Relaxed point defects in ZnGeIn2N4 (P-4)

Each is one defect in a periodic cell, named by the atoms that it adds and removes. Nearby atoms may have rearranged, and its site needn't be the most stable one. Unless it was free, the lattice is the bulk crystal's, which may come from another functional.

In in place of one Zn atom (Ge20In41N80Zn19, charge +1), loosely relaxed in r2SCAN:
160
Lattice="9.5386 0 0 0 9.5386 0 0 0 23.506" pbc="T T T"
In 0 0 -0.001
Zn 4.768 0 -0.002
Ge 7.127 2.409 0.008
Zn 4.767 4.768 -0.001
Zn 9.537 4.768 0
Ge 2.411 7.128 0.008
N 6.118 1.186 1.033
N 3.423 3.591 1.041
N 8.179 3.585 1.036
N 6.113 5.946 1.04
N 1.357 5.952 1.036
N 3.418 8.351 1.033
N 1.394 1.225 1.079
N 8.144 8.312 1.078
Ge 7.118 0.005 2.114
Zn 4.766 2.391 2.074
Zn 9.526 2.427 2.097
Ge 2.387 4.769 2.095
Ge 7.148 4.768 2.095
Zn 0.007 7.111 2.094
Zn 4.768 7.146 2.073
Ge 2.418 9.532 2.115
N 3.606 1.049 3.115
N 8.366 1.043 3.082
N 1.174 3.728 3.108
N 5.942 3.721 3.103
N 3.593 5.816 3.104
N 8.36 5.808 3.109
N 1.169 8.494 3.082
N 5.93 8.487 3.113
Zn 2.385 2.389 4.134
Zn 7.151 2.386 4.132
Zn 2.382 7.149 4.131
Zn 7.15 7.148 4.135
Ge 9.537 -0.001 4.155
Ge 4.767 4.768 4.162
Ge 9.537 4.768 4.171
Ge 4.768 9.537 4.179
N 1.102 1.14 5.168
N 5.879 1.14 5.18
N 3.664 3.627 5.178
N 8.432 3.623 5.178
N 1.102 5.913 5.178
N 5.871 5.908 5.177
N 3.656 8.395 5.18
N 8.433 8.397 5.168
In 2.379 0 6.479
In -0.001 2.381 6.519
In 4.77 2.385 6.52
In 2.383 4.769 6.479
In 7.153 4.768 6.479
In 4.767 7.152 6.52
In 9.535 7.156 6.519
In 7.157 9.537 6.48
N 3.553 1.197 7.803
N 8.326 1.194 7.807
N 1.213 3.57 7.804
N 5.984 3.571 7.807
N 3.554 5.965 7.806
N 8.323 5.966 7.804
N 1.209 8.342 7.806
N 5.982 8.342 7.803
In 4.769 0.002 9.108
In 2.384 2.385 9.139
In 7.156 2.385 9.139
In 0.001 4.77 9.108
In 4.769 4.768 9.11
In 2.384 7.155 9.137
In 7.152 7.153 9.137
In 9.536 9.537 9.114
N 1.184 1.188 10.437
N 5.953 1.19 10.436
N 3.585 3.58 10.436
N 8.356 3.582 10.436
N 1.187 5.956 10.435
N 5.955 5.956 10.436
N 8.351 8.348 10.439
N 3.584 8.351 10.434
In 2.386 0.001 11.748
In 7.153 0.002 11.749
In 2.385 4.766 11.749
In 7.156 4.77 11.749
In 0.001 2.386 11.756
In 4.769 2.385 11.756
In 0.004 7.153 11.754
In 4.768 7.154 11.752
N 3.582 1.184 13.071
N 8.35 1.187 13.069
N 1.189 3.585 13.072
N 5.96 3.585 13.069
N 3.581 5.954 13.067
N 8.351 5.957 13.07
N 1.191 8.353 13.069
N 5.956 8.354 13.068
In 0.002 0.002 14.389
In 4.771 0.001 14.396
In 2.386 2.385 14.366
In 7.155 2.385 14.368
In 0.001 4.771 14.395
In 4.77 4.77 14.391
In 2.386 7.153 14.365
In 7.155 7.158 14.366
N 1.197 1.212 15.699
N 5.967 1.215 15.703
N 3.575 3.557 15.698
N 8.344 3.558 15.702
N 1.198 5.984 15.703
N 5.965 5.985 15.698
N 3.573 8.325 15.701
N 8.346 8.329 15.699
In 2.383 -0.001 16.985
In 7.159 0.003 16.985
In -0.001 2.381 17.024
In 4.769 2.386 17.026
In 2.387 4.768 16.985
In 7.152 4.772 16.984
In 0.002 7.16 17.024
In 4.771 7.154 17.025
N 3.626 1.104 18.326
N 8.401 1.104 18.337
N 1.141 3.659 18.325
N 5.909 3.667 18.326
N 3.631 5.873 18.326
N 8.399 5.88 18.324
N 1.14 8.436 18.337
N 5.914 8.436 18.326
Ge 4.77 0 19.337
Ge 0.001 4.77 19.329
Ge 4.77 4.769 19.345
Ge 0 0.001 19.353
Zn 2.389 2.386 19.37
Zn 7.149 2.387 19.367
Zn 2.39 7.151 19.367
Zn 7.15 7.153 19.369
N 1.044 1.172 20.424
N 5.81 1.177 20.398
N 3.722 3.594 20.402
N 8.487 3.608 20.392
N 1.051 5.932 20.393
N 5.817 5.945 20.402
N 3.729 8.362 20.397
N 8.495 8.367 20.424
Zn 2.427 0.01 21.41
Ge 0.005 2.42 21.392
Ge 4.769 2.388 21.413
Zn 2.391 4.769 21.431
Zn 7.146 4.769 21.431
Ge 9.533 7.118 21.393
Ge 4.769 7.15 21.413
Zn 7.111 9.527 21.409
N 8.311 1.396 22.428
N 1.227 8.142 22.429
N 3.584 1.359 22.471
N 1.187 3.418 22.474
N 5.948 3.424 22.466
N 3.59 6.114 22.466
N 8.35 6.12 22.474
N 5.953 8.179 22.471
Ge 2.409 2.41 23.501
Ge 7.128 7.127 23.5

In in place of one Ge atom (Ge19In41N80Zn20, charge -1), relaxed in r2SCAN:
160
Lattice="9.5386 0 0 0 9.5386 0 0 0 23.506" pbc="T T T"
Zn -0.001 0.001 0.007
N 1.365 1.177 1.02
N 6.076 1.188 0.952
N 3.416 3.578 1.01
N 8.172 3.607 0.981
N 1.365 5.932 0.981
N 6.122 5.962 1.01
N 3.462 8.352 0.953
N 8.173 8.362 1.02
Ge 7.115 0.035 2.039
Zn 4.768 2.376 2.027
Zn 9.521 2.393 2.024
Zn 0.017 7.145 2.024
Zn 4.769 7.162 2.026
Ge 2.422 9.505 2.039
Ge 2.384 4.766 2.058
Ge 7.153 4.772 2.057
N 8.235 1.169 2.98
N 1.303 8.37 2.98
N 3.604 1.042 3.072
N 1.172 3.723 3.073
N 5.931 3.731 3.067
N 3.606 5.807 3.068
N 8.365 5.815 3.073
N 5.933 8.497 3.071
Zn 2.413 2.402 4.116
Zn 7.122 2.4 4.096
Ge -0.001 4.769 4.138
Ge 4.769 4.769 4.133
Zn 2.415 7.138 4.095
Zn 7.123 7.136 4.115
Ge 4.768 9.538 4.142
In -0.001 0 4.163
N 5.859 1.144 5.182
N 3.678 3.644 5.17
N 8.432 3.632 5.173
N 1.105 5.906 5.173
N 5.859 5.893 5.17
N 3.677 8.394 5.183
N 1.265 1.28 5.305
N 8.272 8.259 5.304
In 2.422 0.008 6.502
In 0.014 2.414 6.535
In 4.757 2.387 6.511
In 2.383 4.765 6.464
In 7.154 4.771 6.464
In 9.52 7.124 6.534
In 4.779 7.15 6.51
In 7.114 9.529 6.501
N 8.318 1.205 7.814
N 1.221 3.607 7.848
N 5.98 3.574 7.81
N 8.314 5.931 7.847
N 3.557 5.963 7.809
N 1.217 8.332 7.814
N 3.588 1.205 7.856
N 5.947 8.335 7.856
In 4.769 0.002 9.147
In 9.537 -0.001 9.095
In 2.386 2.391 9.141
In 7.151 2.392 9.138
In 4.768 4.768 9.107
In 9.537 4.77 9.139
In 2.388 7.148 9.137
In 7.148 7.147 9.14
N 1.182 1.185 10.446
N 8.353 8.352 10.444
N 5.964 1.198 10.468
N 3.587 3.584 10.457
N 8.349 3.575 10.467
N 1.189 5.965 10.464
N 5.948 5.952 10.457
N 3.573 8.344 10.465
In 2.378 -0.001 11.761
In 7.161 0 11.761
In 0.002 2.379 11.767
In 4.77 2.391 11.77
In 2.389 4.771 11.762
In 7.15 4.769 11.764
In 4.765 7.148 11.767
In 0 7.164 11.763
N 3.579 1.185 13.081
N 8.353 1.184 13.09
N 1.189 3.585 13.083
N 5.958 3.587 13.094
N 3.58 5.953 13.092
N 8.35 5.96 13.081
N 1.184 8.357 13.09
N 5.958 8.352 13.079
In 0.001 0.003 14.415
In 4.77 0.001 14.403
In 2.386 2.386 14.378
In 7.156 2.384 14.382
In 0 4.772 14.404
In 4.769 4.773 14.414
In 2.385 7.158 14.38
In 7.154 7.158 14.38
N 1.199 1.218 15.712
N 5.964 1.213 15.709
N 3.573 3.556 15.711
N 8.345 3.559 15.709
N 1.196 5.984 15.708
N 5.967 5.987 15.712
N 3.576 8.328 15.708
N 8.343 8.325 15.711
In 2.387 0.002 17
In 7.154 0.002 17
In 0.001 2.387 17.043
In 4.768 2.384 17.043
In 2.384 4.77 17
In 7.156 4.772 17.001
In 0.001 7.155 17.043
In 4.77 7.158 17.043
N 3.63 1.105 18.33
N 8.398 1.107 18.327
N 1.138 3.669 18.33
N 5.909 3.666 18.324
N 3.63 5.876 18.325
N 8.401 5.874 18.33
N 1.142 8.436 18.327
N 5.909 8.439 18.33
Ge 0 0.002 19.351
Ge 4.769 0.002 19.359
Zn 2.382 2.385 19.387
Zn 7.154 2.389 19.388
Ge 0 4.771 19.36
Ge 4.77 4.771 19.35
Zn 2.386 7.154 19.388
Zn 7.157 7.158 19.387
N 1.044 1.177 20.392
N 5.817 1.18 20.397
N 3.719 3.596 20.386
N 8.49 3.595 20.4
N 1.049 5.947 20.4
N 5.82 5.946 20.386
N 3.722 8.363 20.398
N 8.495 8.365 20.393
Zn 7.163 0.006 21.443
Ge 4.764 2.392 21.412
Ge 9.537 2.382 21.42
Zn 2.385 4.764 21.446
Zn 7.154 4.778 21.445
Ge 4.774 7.15 21.412
Ge 0.002 7.16 21.42
Zn 2.375 9.536 21.443
N 3.565 1.362 22.43
N 5.953 3.427 22.439
N 3.585 6.115 22.439
N 5.974 8.179 22.43
N 8.348 1.356 22.456
N 1.189 3.41 22.451
N 8.349 6.131 22.45
N 1.191 8.185 22.457
Zn 4.769 0.001 23.439
Ge 2.382 2.379 23.494
Ge 7.142 2.391 23.484
Zn -0.001 4.77 23.479
Zn 4.768 4.771 23.496
Ge 2.395 7.149 23.485
Ge 7.156 7.161 23.494
